Relaxed structures from a DFT study of BuPO3H2 adsorbed on TiN(111), with a full layer of O in the places of the next N

They can include metastable forms and reference structures, such as a clean host or a free molecule. Learned potentials proposed many of the starting structures, and made any amorphous part.

A slab (C4H11N57O41PTi76), relaxed in r2SCAN+rVV10 with the first 76 atoms held:
190
Lattice="13.0203 0 0 -6.5102 11.2759 0 0 0 33" pbc="T T F"
O 1.713 0.198 5
O 6.853 0.791 5
O 11.992 1.385 5
O 4.112 1.978 5
O 9.251 2.572 5
O 1.371 3.165 5
O 6.51 3.759 5
O -1.371 4.352 5
O 3.769 4.946 5
O 8.909 5.539 5
O 1.028 6.133 5
O 6.168 6.726 5
O -1.713 7.319 5
O 3.426 7.913 5
O -4.454 8.506 5
O 0.685 9.1 5
O 5.825 9.693 5
O -2.056 10.287 5
O 3.084 10.88 5
Ti 3.426 0.396 5.95
Ti 8.566 0.989 5.95
Ti 0.685 1.583 5.95
Ti 5.825 2.176 5.95
Ti 10.964 2.769 5.95
Ti 3.084 3.363 5.95
Ti 8.223 3.957 5.95
Ti 0.343 4.55 5.95
Ti 5.482 5.143 5.95
Ti -2.398 5.737 5.95
Ti 2.741 6.33 5.95
Ti 7.881 6.924 5.95
Ti 0 7.517 5.95
Ti 5.14 8.111 5.95
Ti -2.741 8.704 5.95
Ti 2.398 9.298 5.95
Ti -5.482 9.891 5.95
Ti -0.343 10.485 5.95
Ti 4.797 11.078 5.95
N 0 0 7.17
N 5.14 0.594 7.17
N 10.279 1.187 7.17
N 2.398 1.78 7.17
N 7.538 2.374 7.17
N -0.343 2.967 7.17
N 4.797 3.561 7.17
N 9.937 4.154 7.17
N 2.056 4.748 7.17
N 7.195 5.341 7.17
N -0.685 5.935 7.17
N 4.454 6.528 7.17
N -3.426 7.122 7.17
N 1.713 7.715 7.17
N 6.853 8.309 7.17
N -1.028 8.902 7.17
N 4.112 9.495 7.17
N -3.769 10.089 7.17
N 1.371 10.682 7.17
Ti 1.713 0.198 8.389
Ti 6.853 0.791 8.389
Ti 11.992 1.385 8.389
Ti 4.112 1.978 8.389
Ti 9.251 2.572 8.389
Ti 1.371 3.165 8.389
Ti 6.51 3.759 8.389
Ti -1.371 4.352 8.389
Ti 3.769 4.946 8.389
Ti 8.909 5.539 8.389
Ti 1.028 6.133 8.389
Ti 6.168 6.726 8.389
Ti -1.713 7.319 8.389
Ti 3.426 7.913 8.389
Ti -4.454 8.506 8.389
Ti 0.685 9.1 8.389
Ti 5.825 9.693 8.389
Ti -2.056 10.287 8.389
Ti 3.084 10.88 8.389
N 3.433 0.397 9.614
N 8.554 0.993 9.608
N 0.669 1.579 9.597
N 5.824 2.175 9.606
N 10.961 2.772 9.606
N 3.093 3.362 9.612
N 8.219 3.949 9.612
N 0.349 4.547 9.613
N 5.483 5.133 9.61
N -2.401 5.733 9.609
N 2.745 6.329 9.608
N 7.888 6.941 9.599
N -0.004 7.522 9.613
N 5.137 8.103 9.608
N -2.739 8.704 9.607
N 2.409 9.283 9.598
N -5.475 9.892 9.612
N -0.348 10.493 9.613
N 4.792 11.084 9.613
Ti 10.246 1.197 10.818
Ti 2.356 1.778 10.782
Ti -0.354 2.959 10.809
Ti 9.916 4.149 10.837
Ti 2.07 4.745 10.832
Ti 7.214 5.379 10.777
Ti -0.684 5.931 10.79
Ti 4.472 6.498 10.826
Ti -3.423 7.124 10.82
Ti 1.717 7.704 10.814
Ti 6.842 8.312 10.815
Ti -1.033 8.924 10.832
Ti 4.118 9.493 10.807
Ti -3.748 10.097 10.836
Ti 1.396 10.644 10.781
Ti 6.508 11.272 10.81
Ti 5.154 0.634 10.876
Ti 7.493 2.372 10.872
Ti 4.826 3.526 10.879
N 6.885 0.742 12.008
N 4.057 1.971 12.014
N 9.259 2.564 12.046
N 6.535 3.815 12.008
N 1.705 0.209 12.059
N 11.984 1.385 12.055
N 1.366 3.152 12.055
N -1.373 4.354 12.057
N 3.76 4.947 12.051
N 8.904 5.543 12.054
N 1.027 6.13 12.059
N 6.175 6.724 12.056
N -1.713 7.319 12.06
N 3.431 7.906 12.057
N -4.446 8.519 12.062
N 0.697 9.103 12.055
N 5.826 9.691 12.061
N -2.053 10.284 12.064
N 3.078 10.868 12.051
Ti 3.462 0.433 13.221
Ti 8.522 0.996 13.217
Ti 3.125 3.33 13.224
Ti 8.204 3.918 13.187
Ti 5.47 5.102 13.195
Ti 7.9 6.957 13.248
Ti -0.337 10.526 13.226
Ti 0.735 1.589 13.34
Ti 10.937 2.759 13.335
Ti 0.353 4.549 13.292
Ti -2.402 5.731 13.313
Ti 2.763 6.303 13.338
Ti 0.003 7.513 13.29
Ti 5.138 8.106 13.314
Ti 2.369 9.33 13.337
Ti -5.472 9.893 13.316
Ti 4.796 11.086 13.285
Ti -2.72 8.738 13.36
O -0.005 0.007 14.225
O 10.273 1.184 14.212
O 2.404 1.784 14.245
O -0.354 2.958 14.223
O 9.938 4.154 14.222
O 2.052 4.746 14.217
O -0.688 5.93 14.224
O 4.458 6.531 14.224
O -3.417 7.125 14.226
O 1.724 7.712 14.222
O 6.844 8.312 14.228
O -1.02 8.894 14.221
O 4.105 9.492 14.223
O -3.775 10.086 14.227
O 1.371 10.69 14.242
O 7.535 2.374 14.339
O 7.196 5.33 14.338
O 5.139 0.585 14.385
O 4.798 3.562 14.354
Ti 5.829 2.177 14.944
H 7.142 5.135 15.349
H 11.737 1.697 16.56
H 10.931 0.14 16.723
H 9.432 2.895 16.717
O 6.985 4.652 16.723
O 5.965 2.316 16.798
H 8.65 1.332 16.872
C 11.359 0.973 17.285
C 9.11 2.144 17.446
P 6.677 3.475 17.582
H 12.21 0.594 17.852
C 10.322 1.606 18.203
C 8.082 2.753 18.404
H 5.122 4.597 18.551
H 10.777 2.424 18.77
O 5.705 3.863 18.776
H 9.982 0.871 18.942
H 8.533 3.554 18.999
H 7.704 2.002 19.105

The free adsorbate (C4H11O3P), relaxed in r2SCAN+rVV10:
19
C4H11O3P
C 1.788 -2.421 0.249
C 0.424 -1.816 -0.053
C 0.428 -0.295 0.052
C -0.942 0.311 -0.247
P -0.933 2.098 -0.226
O -0.022 2.794 -1.142
O -2.474 2.477 -0.454
O -0.672 2.408 1.323
H 2.544 -2.046 -0.444
H 2.113 -2.168 1.261
H 1.77 -3.509 0.167
H -0.324 -2.223 0.635
H 0.104 -2.105 -1.06
H 0.745 0.002 1.056
H 1.165 0.12 -0.642
H -1.288 0.018 -1.243
H -1.695 -0.034 0.468
H -2.549 3.158 -1.131
H -0.181 3.23 1.43

A slab (C4H11N57O41PTi76), relaxed in rev-vdW-DF2 with the first 76 atoms held:
190
Lattice="13.0385 0 0 -6.5193 11.2917 0 0 0 33.0462" pbc="T T F"
O 1.715 0.198 5.007
O 6.863 0.792 5.007
O 12.009 1.387 5.007
O 4.118 1.981 5.007
O 9.264 2.576 5.007
O 1.373 3.169 5.007
O 6.519 3.764 5.007
O -1.373 4.358 5.007
O 3.774 4.953 5.007
O 8.921 5.547 5.007
O 1.029 6.142 5.007
O 6.177 6.735 5.007
O -1.715 7.329 5.007
O 3.431 7.924 5.007
O -4.46 8.518 5.007
O 0.686 9.113 5.007
O 5.833 9.707 5.007
O -2.059 10.301 5.007
O 3.088 10.895 5.007
Ti 3.431 0.397 5.958
Ti 8.578 0.99 5.958
Ti 0.686 1.585 5.958
Ti 5.833 2.179 5.958
Ti 10.979 2.773 5.958
Ti 3.088 3.368 5.958
Ti 8.234 3.962 5.958
Ti 0.344 4.556 5.958
Ti 5.49 5.15 5.958
Ti -2.401 5.745 5.958
Ti 2.745 6.339 5.958
Ti 7.892 6.934 5.958
Ti 0 7.527 5.958
Ti 5.147 8.122 5.958
Ti -2.745 8.716 5.958
Ti 2.401 9.311 5.958
Ti -5.49 9.905 5.958
Ti -0.344 10.5 5.958
Ti 4.804 11.094 5.958
N 0 0 7.18
N 5.147 0.595 7.18
N 10.293 1.189 7.18
N 2.401 1.782 7.18
N 7.549 2.377 7.18
N -0.344 2.971 7.18
N 4.804 3.566 7.18
N 9.951 4.16 7.18
N 2.059 4.755 7.18
N 7.205 5.348 7.18
N -0.686 5.943 7.18
N 4.46 6.537 7.18
N -3.431 7.132 7.18
N 1.715 7.726 7.18
N 6.863 8.321 7.18
N -1.029 8.915 7.18
N 4.118 9.508 7.18
N -3.774 10.103 7.18
N 1.373 10.697 7.18
Ti 1.715 0.198 8.401
Ti 6.863 0.792 8.401
Ti 12.009 1.387 8.401
Ti 4.118 1.981 8.401
Ti 9.264 2.576 8.401
Ti 1.373 3.169 8.401
Ti 6.519 3.764 8.401
Ti -1.373 4.358 8.401
Ti 3.774 4.953 8.401
Ti 8.921 5.547 8.401
Ti 1.029 6.142 8.401
Ti 6.177 6.735 8.401
Ti -1.715 7.329 8.401
Ti 3.431 7.924 8.401
Ti -4.46 8.518 8.401
Ti 0.686 9.113 8.401
Ti 5.833 9.707 8.401
Ti -2.059 10.301 8.401
Ti 3.088 10.895 8.401
N 3.427 0.404 9.623
N 8.575 0.997 9.626
N 0.695 1.592 9.62
N 5.827 2.184 9.626
N 10.961 2.77 9.611
N 3.089 3.368 9.62
N 8.234 3.963 9.622
N 0.351 4.557 9.623
N 5.485 5.143 9.627
N -2.398 5.744 9.624
N 2.746 6.329 9.623
N 7.888 6.927 9.625
N 0 7.523 9.621
N 5.154 8.137 9.611
N -2.745 8.72 9.623
N 2.4 9.305 9.626
N -5.49 9.906 9.619
N -0.331 10.486 9.61
N 4.809 11.093 9.621
Ti 0.017 0.023 10.834
Ti 5.17 0.56 10.794
Ti 10.296 1.181 10.835
Ti 7.526 2.387 10.847
Ti -0.383 2.97 10.795
Ti 9.947 4.16 10.836
Ti 7.191 5.334 10.848
Ti -0.675 5.933 10.849
Ti 4.476 6.574 10.801
Ti -3.433 7.133 10.812
Ti 1.722 7.701 10.834
Ti 6.869 8.327 10.832
Ti -1.02 8.908 10.832
Ti 4.117 9.513 10.83
Ti -3.777 10.115 10.838
Ti 1.378 10.699 10.827
Ti 2.416 1.821 10.882
Ti 4.764 3.561 10.887
Ti 2.083 4.72 10.885
N 4.15 1.941 12.029
N 1.322 3.166 12.023
N 3.796 4.995 12.034
N 1.717 0.191 12.056
N 6.858 0.783 12.072
N 12.002 1.39 12.064
N 9.253 2.575 12.079
N 6.522 3.762 12.078
N -1.374 4.351 12.068
N 8.92 5.546 12.077
N 1.029 6.147 12.069
N 6.169 6.741 12.072
N -1.714 7.326 12.074
N 3.443 7.923 12.07
N -4.458 8.515 12.071
N 0.69 9.106 12.074
N 5.835 9.711 12.072
N -2.048 10.303 12.063
N 3.088 10.896 12.078
Ti 3.447 0.422 13.221
Ti 0.698 1.608 13.197
Ti 5.792 2.177 13.241
Ti 0.367 4.528 13.221
Ti 5.452 5.135 13.241
Ti 2.767 6.304 13.234
Ti 8.586 0.995 13.334
Ti 10.992 2.777 13.298
Ti -2.395 5.742 13.321
Ti 7.892 6.926 13.318
Ti -2.752 8.717 13.304
Ti 2.399 9.3 13.31
Ti -5.477 9.93 13.328
Ti -0.363 10.525 13.346
Ti 4.819 11.088 13.324
Ti 8.208 3.954 13.37
Ti 0.022 7.5 13.362
Ti 5.139 8.082 13.354
O -1.022 8.912 14.249
O -3.773 10.107 14.245
O 0.007 0.005 14.257
O 5.135 0.593 14.269
O 10.3 1.184 14.258
O 7.551 2.369 14.254
O -0.323 2.965 14.331
O 9.947 4.158 14.256
O 7.209 5.352 14.251
O -0.687 5.939 14.251
O 4.456 6.531 14.268
O -3.43 7.134 14.257
O 1.716 7.725 14.25
O 6.864 8.329 14.253
O 4.125 9.506 14.253
O 1.368 10.694 14.253
O 2.392 1.778 14.354
O 4.819 3.563 14.428
O 2.057 4.751 14.376
Ti 3.079 3.356 14.933
H -0.097 2.954 15.765
H 1.119 0.36 16.351
H 3.588 0.38 16.715
H -4.162 9.457 16.679
O 0.102 2.975 16.81
O 2.676 3.128 16.801
H -1.645 9.486 16.768
C 1.529 0.651 17.333
P 1.426 2.434 17.408
C 2.93 0.059 17.539
C -2.246 9.197 17.643
C -3.638 9.821 17.578
H -2.305 8.1 17.655
H 0.816 0.284 18.091
H -4.24 9.499 18.446
H 3.377 0.443 18.472
H -1.705 9.519 18.547
O 1.388 2.77 18.96
H 1.349 3.723 19.16

A slab (C4H11N57O41PTi76), relaxed in vdW-DF2 with the first 76 atoms held:
190
Lattice="13.3432 0 0 -6.6716 11.5556 0 0 0 33.8184" pbc="T T F"
O 1.756 0.203 5.124
O 7.023 0.811 5.124
O 12.289 1.419 5.124
O 4.214 2.027 5.124
O 9.48 2.636 5.124
O 1.405 3.243 5.124
O 6.671 3.852 5.124
O -1.405 4.46 5.124
O 3.862 5.069 5.124
O 9.13 5.676 5.124
O 1.054 6.285 5.124
O 6.321 6.893 5.124
O -1.756 7.5 5.124
O 3.511 8.109 5.124
O -4.564 8.717 5.124
O 0.702 9.326 5.124
O 5.97 9.933 5.124
O -2.107 10.542 5.124
O 3.16 11.15 5.124
Ti 3.511 0.406 6.098
Ti 8.778 1.014 6.098
Ti 0.702 1.622 6.098
Ti 5.97 2.23 6.098
Ti 11.236 2.838 6.098
Ti 3.16 3.446 6.098
Ti 8.427 4.055 6.098
Ti 0.351 4.663 6.098
Ti 5.618 5.271 6.098
Ti -2.457 5.879 6.098
Ti 2.809 6.487 6.098
Ti 8.076 7.096 6.098
Ti 0 7.703 6.098
Ti 5.267 8.312 6.098
Ti -2.809 8.92 6.098
Ti 2.458 9.529 6.098
Ti -5.618 10.136 6.098
Ti -0.352 10.745 6.098
Ti 4.916 11.353 6.098
N 0 0 7.348
N 5.268 0.609 7.348
N 10.534 1.216 7.348
N 2.458 1.824 7.348
N 7.725 2.433 7.348
N -0.352 3.041 7.348
N 4.916 3.649 7.348
N 10.183 4.257 7.348
N 2.107 4.866 7.348
N 7.373 5.473 7.348
N -0.702 6.082 7.348
N 4.564 6.69 7.348
N -3.511 7.299 7.348
N 1.756 7.906 7.348
N 7.023 8.515 7.348
N -1.054 9.123 7.348
N 4.214 9.73 7.348
N -3.862 10.339 7.348
N 1.405 10.947 7.348
Ti 1.756 0.203 8.597
Ti 7.023 0.811 8.597
Ti 12.289 1.419 8.597
Ti 4.214 2.027 8.597
Ti 9.48 2.636 8.597
Ti 1.405 3.243 8.597
Ti 6.671 3.852 8.597
Ti -1.405 4.46 8.597
Ti 3.862 5.069 8.597
Ti 9.13 5.676 8.597
Ti 1.054 6.285 8.597
Ti 6.321 6.893 8.597
Ti -1.756 7.5 8.597
Ti 3.511 8.109 8.597
Ti -4.564 8.717 8.597
Ti 0.702 9.326 8.597
Ti 5.97 9.933 8.597
Ti -2.107 10.542 8.597
Ti 3.16 11.15 8.597
N 3.508 0.412 9.846
N 0.709 1.631 9.843
N 11.213 2.834 9.837
N 3.16 3.446 9.842
N 8.425 4.056 9.847
N 0.358 4.666 9.847
N 2.811 6.477 9.848
N -0.001 7.698 9.846
N 5.274 8.33 9.836
N -2.808 8.927 9.849
N -5.62 10.138 9.844
N -0.339 10.728 9.835
N 4.923 11.354 9.847
N 8.772 1.021 9.853
N 5.964 2.235 9.851
N 5.615 5.265 9.853
N -2.454 5.878 9.851
N 8.069 7.088 9.852
N 2.456 9.521 9.853
Ti 5.295 0.566 11.042
Ti -0.402 3.046 11.04
Ti -3.516 7.306 11.047
Ti 0.025 0.034 11.084
Ti 10.533 1.2 11.089
Ti 2.478 1.876 11.149
Ti 7.692 2.453 11.101
Ti 10.169 4.259 11.095
Ti 2.142 4.819 11.15
Ti 7.357 5.453 11.107
Ti -0.689 6.072 11.111
Ti 4.584 6.739 11.056
Ti 1.759 7.87 11.082
Ti 7.031 8.528 11.087
Ti -1.036 9.112 11.092
Ti 4.21 9.741 11.09
Ti -3.871 10.354 11.091
Ti 1.411 10.951 11.079
Ti 4.857 3.643 11.154
N 1.756 0.195 12.337
N 12.283 1.426 12.344
N 4.255 1.973 12.295
N 1.333 3.238 12.29
N -1.406 4.447 12.349
N 3.891 5.125 12.302
N -4.561 8.715 12.348
N 0.708 9.312 12.35
N 5.974 9.946 12.347
N -2.092 10.546 12.343
N 7.012 0.796 12.353
N 9.465 2.637 12.358
N 6.675 3.849 12.364
N 9.126 5.678 12.354
N 1.051 6.292 12.354
N 6.306 6.901 12.355
N -1.758 7.496 12.351
N 3.528 8.103 12.351
N 3.161 11.152 12.356
Ti 3.517 0.441 13.521
Ti 0.72 1.653 13.502
Ti 5.914 2.236 13.542
Ti 0.383 4.625 13.527
Ti 5.568 5.233 13.545
Ti 2.824 6.436 13.536
Ti 8.799 1.007 13.633
Ti 11.273 2.845 13.629
Ti -2.454 5.883 13.621
Ti 8.082 7.08 13.619
Ti -2.831 8.915 13.608
Ti 2.455 9.52 13.591
Ti 4.928 11.34 13.648
Ti 8.396 4.031 13.75
Ti 0.032 7.674 13.731
Ti 5.253 8.247 13.72
Ti -5.608 10.164 13.663
Ti -0.378 10.787 13.71
O 0.007 0.001 14.569
O 5.253 0.599 14.586
O 10.544 1.213 14.565
O 7.73 2.428 14.569
O -0.336 3.035 14.64
O 10.171 4.254 14.567
O 7.384 5.469 14.561
O -0.704 6.089 14.562
O 4.561 6.685 14.59
O -3.511 7.303 14.565
O 1.749 7.903 14.564
O 7.018 8.527 14.562
O -1.041 9.121 14.559
O 4.231 9.723 14.562
O -3.868 10.342 14.552
O 1.388 10.943 14.561
O 2.46 1.842 14.669
O 2.122 4.837 14.698
O 4.899 3.638 14.755
Ti 3.144 3.43 15.304
H -0.115 3.045 16.268
H 1.034 0.421 16.77
H -4.475 9.726 17.032
H 3.51 0.347 17.109
H -1.952 9.655 17.075
O 2.667 3.171 17.204
O 0.069 3.066 17.272
C 1.46 0.685 17.743
P 1.423 2.49 17.836
C 2.853 0.03 17.924
H -2.653 8.274 17.919
C -2.547 9.361 17.943
C -3.926 10.045 17.923
H 0.754 0.337 18.504
H -1.986 9.627 18.844
H -4.516 9.725 18.791
H 3.312 0.369 18.859
O 1.396 2.815 19.405
H 1.434 3.762 19.623

A slab (C4H11N57O41PTi76), relaxed in rev-vdW-DF2 with the first 76 atoms held:
190
Lattice="13.0385 0 0 -6.5193 11.2917 0 0 0 33.0462" pbc="T T F"
O 1.715 0.198 5.007
O 6.863 0.792 5.007
O 12.009 1.387 5.007
O 4.118 1.981 5.007
O 9.264 2.576 5.007
O 1.373 3.169 5.007
O 6.519 3.764 5.007
O -1.373 4.358 5.007
O 3.774 4.953 5.007
O 8.921 5.547 5.007
O 1.029 6.142 5.007
O 6.177 6.735 5.007
O -1.715 7.329 5.007
O 3.431 7.924 5.007
O -4.46 8.518 5.007
O 0.686 9.113 5.007
O 5.833 9.707 5.007
O -2.059 10.301 5.007
O 3.088 10.895 5.007
Ti 3.431 0.397 5.958
Ti 8.578 0.99 5.958
Ti 0.686 1.585 5.958
Ti 5.833 2.179 5.958
Ti 10.979 2.773 5.958
Ti 3.088 3.368 5.958
Ti 8.234 3.962 5.958
Ti 0.344 4.556 5.958
Ti 5.49 5.15 5.958
Ti -2.401 5.745 5.958
Ti 2.745 6.339 5.958
Ti 7.892 6.934 5.958
Ti 0 7.527 5.958
Ti 5.147 8.122 5.958
Ti -2.745 8.716 5.958
Ti 2.401 9.311 5.958
Ti -5.49 9.905 5.958
Ti -0.344 10.5 5.958
Ti 4.804 11.094 5.958
N 0 0 7.18
N 5.147 0.595 7.18
N 10.293 1.189 7.18
N 2.401 1.782 7.18
N 7.549 2.377 7.18
N -0.344 2.971 7.18
N 4.804 3.566 7.18
N 9.951 4.16 7.18
N 2.059 4.755 7.18
N 7.205 5.348 7.18
N -0.686 5.943 7.18
N 4.46 6.537 7.18
N -3.431 7.132 7.18
N 1.715 7.726 7.18
N 6.863 8.321 7.18
N -1.029 8.915 7.18
N 4.118 9.508 7.18
N -3.774 10.103 7.18
N 1.373 10.697 7.18
Ti 1.715 0.198 8.401
Ti 6.863 0.792 8.401
Ti 12.009 1.387 8.401
Ti 4.118 1.981 8.401
Ti 9.264 2.576 8.401
Ti 1.373 3.169 8.401
Ti 6.519 3.764 8.401
Ti -1.373 4.358 8.401
Ti 3.774 4.953 8.401
Ti 8.921 5.547 8.401
Ti 1.029 6.142 8.401
Ti 6.177 6.735 8.401
Ti -1.715 7.329 8.401
Ti 3.431 7.924 8.401
Ti -4.46 8.518 8.401
Ti 0.686 9.113 8.401
Ti 5.833 9.707 8.401
Ti -2.059 10.301 8.401
Ti 3.088 10.895 8.401
N 3.421 0.4 9.623
N 8.561 0.988 9.611
N 0.687 1.585 9.62
N 5.831 2.176 9.621
N 10.989 2.773 9.625
N 3.083 3.359 9.624
N 8.241 3.962 9.625
N 0.341 4.55 9.626
N 5.486 5.145 9.625
N -2.402 5.742 9.622
N 2.751 6.354 9.61
N 7.89 6.936 9.622
N -0.002 7.522 9.624
N 5.151 8.123 9.62
N -2.733 8.701 9.611
N 2.409 9.311 9.625
N -5.494 9.912 9.624
N -0.347 10.505 9.622
N 4.813 11.101 9.621
Ti 5.115 0.594 10.844
Ti 10.253 1.185 10.799
Ti 7.539 2.378 10.829
Ti 4.792 3.554 10.846
Ti 9.968 4.152 10.845
Ti 2.077 4.79 10.796
Ti 7.204 5.347 10.81
Ti -0.687 5.926 10.849
Ti 4.462 6.548 10.828
Ti -3.43 7.128 10.837
Ti 1.715 7.728 10.826
Ti 6.868 8.335 10.849
Ti -1.025 8.92 10.833
Ti 4.14 9.527 10.834
Ti -3.75 10.067 10.792
Ti 1.37 10.693 10.824
Ti 0.02 0.037 10.884
Ti 2.361 1.775 10.887
Ti -0.317 2.939 10.886
N 1.75 0.151 12.024
N 11.959 1.382 12.027
N 1.393 3.216 12.031
N 6.855 0.79 12.073
N 4.125 1.986 12.065
N 9.264 2.564 12.07
N 6.519 3.763 12.074
N -1.372 4.356 12.077
N 3.768 4.959 12.068
N 8.922 5.544 12.075
N 1.041 6.138 12.074
N 6.179 6.734 12.072
N -1.707 7.314 12.077
N 3.435 7.927 12.072
N -4.454 8.521 12.069
N 0.685 9.111 12.075
N 5.826 9.702 12.06
N -2.063 10.296 12.07
N 3.082 10.903 12.066
Ti 3.406 0.423 13.211
Ti 11.017 2.74 13.245
Ti 3.044 3.35 13.239
Ti 0.366 4.509 13.244
Ti -5.507 9.933 13.205
Ti 4.832 11.129 13.231
Ti 8.622 0.997 13.345
Ti 8.242 3.959 13.312
Ti 5.489 5.141 13.313
Ti 2.734 6.298 13.35
Ti 7.892 6.935 13.326
Ti 0.001 7.518 13.335
Ti 5.158 8.148 13.347
Ti -2.722 8.683 13.268
Ti 2.419 9.308 13.308
Ti -0.34 10.504 13.331
Ti 5.804 2.174 13.359
Ti -2.379 5.713 13.369
O 7.542 2.368 14.249
O 4.805 3.567 14.246
O 9.945 4.154 14.247
O 4.462 6.545 14.25
O 6.866 8.319 14.25
O 4.119 9.511 14.243
O 5.145 0.588 14.25
O 10.303 1.182 14.268
O 2.06 4.745 14.268
O 7.204 5.349 14.252
O -0.682 5.945 14.253
O -3.432 7.122 14.254
O 1.724 7.725 14.252
O -1.023 8.918 14.255
O 1.373 10.699 14.251
O 2.4 1.777 14.374
O -0.348 2.976 14.414
O -3.784 10.109 14.363
O -6.513 11.289 14.359
Ti 0.688 1.573 14.982
H -3.9 10.248 15.396
H 4.153 7.641 16.706
O 0.767 1.334 16.839
H 3.088 9.056 16.806
H 6.238 9.204 16.837
O -4.164 10.598 16.786
H 5.164 10.606 16.924
C 3.653 8.328 17.406
C 5.689 9.855 17.538
P 1.458 0.156 17.639
H 2.93 7.741 17.991
C 4.662 9.025 18.314
C 6.676 10.551 18.486
H 3.189 1.049 18.591
O 2.268 0.847 18.835
H 5.196 8.276 18.924
H 4.132 9.682 19.026
H 7.187 9.813 19.128
H 6.159 11.262 19.151

A slab (C4H11N57O41PTi76), relaxed in vdW-DF2 with the first 76 atoms held:
190
Lattice="13.3432 0 0 -6.6716 11.5556 0 0 0 33.8184" pbc="T T F"
O 1.756 0.203 5.124
O 7.023 0.811 5.124
O 12.289 1.419 5.124
O 4.214 2.027 5.124
O 9.48 2.636 5.124
O 1.405 3.243 5.124
O 6.671 3.852 5.124
O -1.405 4.46 5.124
O 3.862 5.069 5.124
O 9.13 5.676 5.124
O 1.054 6.285 5.124
O 6.321 6.893 5.124
O -1.756 7.5 5.124
O 3.511 8.109 5.124
O -4.564 8.717 5.124
O 0.702 9.326 5.124
O 5.97 9.933 5.124
O -2.107 10.542 5.124
O 3.16 11.15 5.124
Ti 3.511 0.406 6.098
Ti 8.778 1.014 6.098
Ti 0.702 1.622 6.098
Ti 5.97 2.23 6.098
Ti 11.236 2.838 6.098
Ti 3.16 3.446 6.098
Ti 8.427 4.055 6.098
Ti 0.351 4.663 6.098
Ti 5.618 5.271 6.098
Ti -2.457 5.879 6.098
Ti 2.809 6.487 6.098
Ti 8.076 7.096 6.098
Ti 0 7.703 6.098
Ti 5.267 8.312 6.098
Ti -2.809 8.92 6.098
Ti 2.458 9.529 6.098
Ti -5.618 10.136 6.098
Ti -0.352 10.745 6.098
Ti 4.916 11.353 6.098
N 0 0 7.348
N 5.268 0.609 7.348
N 10.534 1.216 7.348
N 2.458 1.824 7.348
N 7.725 2.433 7.348
N -0.352 3.041 7.348
N 4.916 3.649 7.348
N 10.183 4.257 7.348
N 2.107 4.866 7.348
N 7.373 5.473 7.348
N -0.702 6.082 7.348
N 4.564 6.69 7.348
N -3.511 7.299 7.348
N 1.756 7.906 7.348
N 7.023 8.515 7.348
N -1.054 9.123 7.348
N 4.214 9.73 7.348
N -3.862 10.339 7.348
N 1.405 10.947 7.348
Ti 1.756 0.203 8.597
Ti 7.023 0.811 8.597
Ti 12.289 1.419 8.597
Ti 4.214 2.027 8.597
Ti 9.48 2.636 8.597
Ti 1.405 3.243 8.597
Ti 6.671 3.852 8.597
Ti -1.405 4.46 8.597
Ti 3.862 5.069 8.597
Ti 9.13 5.676 8.597
Ti 1.054 6.285 8.597
Ti 6.321 6.893 8.597
Ti -1.756 7.5 8.597
Ti 3.511 8.109 8.597
Ti -4.564 8.717 8.597
Ti 0.702 9.326 8.597
Ti 5.97 9.933 8.597
Ti -2.107 10.542 8.597
Ti 3.16 11.15 8.597
N 3.501 0.41 9.848
N 8.758 1.013 9.835
N 0.703 1.624 9.842
N 5.965 2.227 9.845
N 3.155 3.44 9.85
N -2.459 5.875 9.845
N 2.816 6.505 9.834
N 8.074 7.1 9.847
N 5.273 8.314 9.844
N -2.795 8.903 9.838
N -5.624 10.142 9.848
N -0.357 10.753 9.846
N 4.925 11.363 9.844
N 11.245 2.84 9.85
N 8.434 4.054 9.853
N 0.349 4.66 9.853
N 5.61 5.267 9.852
N -0.001 7.696 9.85
N 2.467 9.531 9.852
Ti 2.13 4.913 11.048
Ti 7.368 5.473 11.044
Ti -3.838 10.299 11.032
Ti 0.026 0.053 11.15
Ti 5.222 0.609 11.101
Ti 10.48 1.214 11.052
Ti 7.705 2.435 11.084
Ti 4.904 3.634 11.105
Ti 10.207 4.249 11.103
Ti -0.712 6.063 11.11
Ti 4.562 6.715 11.082
Ti -3.512 7.287 11.091
Ti 1.754 7.912 11.078
Ti 7.03 8.534 11.11
Ti -1.04 9.135 11.082
Ti 4.248 9.759 11.084
Ti 1.398 10.943 11.075
Ti 2.4 1.817 11.155
Ti -0.316 2.998 11.152
N 1.802 0.14 12.293
N 7.007 0.808 12.344
N 12.222 1.415 12.294
N 4.221 2.032 12.349
N 1.432 3.305 12.299
N 6.326 6.892 12.348
N 3.521 8.12 12.345
N -4.556 8.723 12.348
N 5.963 9.929 12.343
N -2.115 10.535 12.349
N 3.153 11.164 12.345
N 9.479 2.619 12.351
N 6.67 3.853 12.35
N -1.406 4.46 12.364
N 3.851 5.08 12.35
N 9.128 5.674 12.351
N 1.073 6.282 12.356
N -1.748 7.484 12.356
N 0.7 9.326 12.353
Ti 3.475 0.443 13.519
Ti 3.105 3.408 13.547
Ti 0.37 4.596 13.546
Ti -5.644 10.181 13.51
Ti 4.965 11.394 13.538
Ti 11.295 2.808 13.55
Ti 8.431 4.056 13.604
Ti 5.621 5.256 13.611
Ti 0.015 7.697 13.645
Ti -2.775 8.878 13.565
Ti 2.477 9.526 13.594
Ti 8.848 1.026 13.696
Ti 5.937 2.22 13.715
Ti -2.424 5.839 13.741
Ti 2.791 6.423 13.708
Ti 8.072 7.091 13.654
Ti 5.27 8.345 13.702
Ti -0.336 10.742 13.658
O 4.222 9.733 14.55
O 5.273 0.603 14.56
O 10.541 1.21 14.585
O 7.714 2.418 14.557
O 4.924 3.646 14.553
O 10.176 4.258 14.557
O 2.112 4.859 14.587
O 7.372 5.479 14.558
O -0.703 6.089 14.569
O 4.562 6.706 14.56
O -3.513 7.28 14.561
O 1.773 7.901 14.558
O 7.021 8.508 14.557
O -1.043 9.13 14.559
O 1.405 10.961 14.558
O 0.014 0.025 14.676
O 2.434 1.818 14.696
O -0.342 3.027 14.735
O -3.868 10.337 14.687
Ti 0.703 1.613 15.351
H -3.971 10.437 15.684
H 4.061 8.036 17.075
H 3.068 9.496 17.102
O 0.759 1.384 17.229
H 6.233 9.515 17.242
O -4.372 10.858 17.221
H 5.234 10.963 17.264
C 3.573 8.76 17.733
C 5.696 10.204 17.904
P 1.402 0.171 18.058
H 2.811 8.23 18.309
C 4.593 9.439 18.667
C 6.697 10.876 18.879
H 3.123 1.027 19.106
O 2.185 0.861 19.301
H 5.063 8.684 19.308
H 4.073 10.135 19.335
H 12.863 0.053 19.515
H 7.152 10.128 19.536
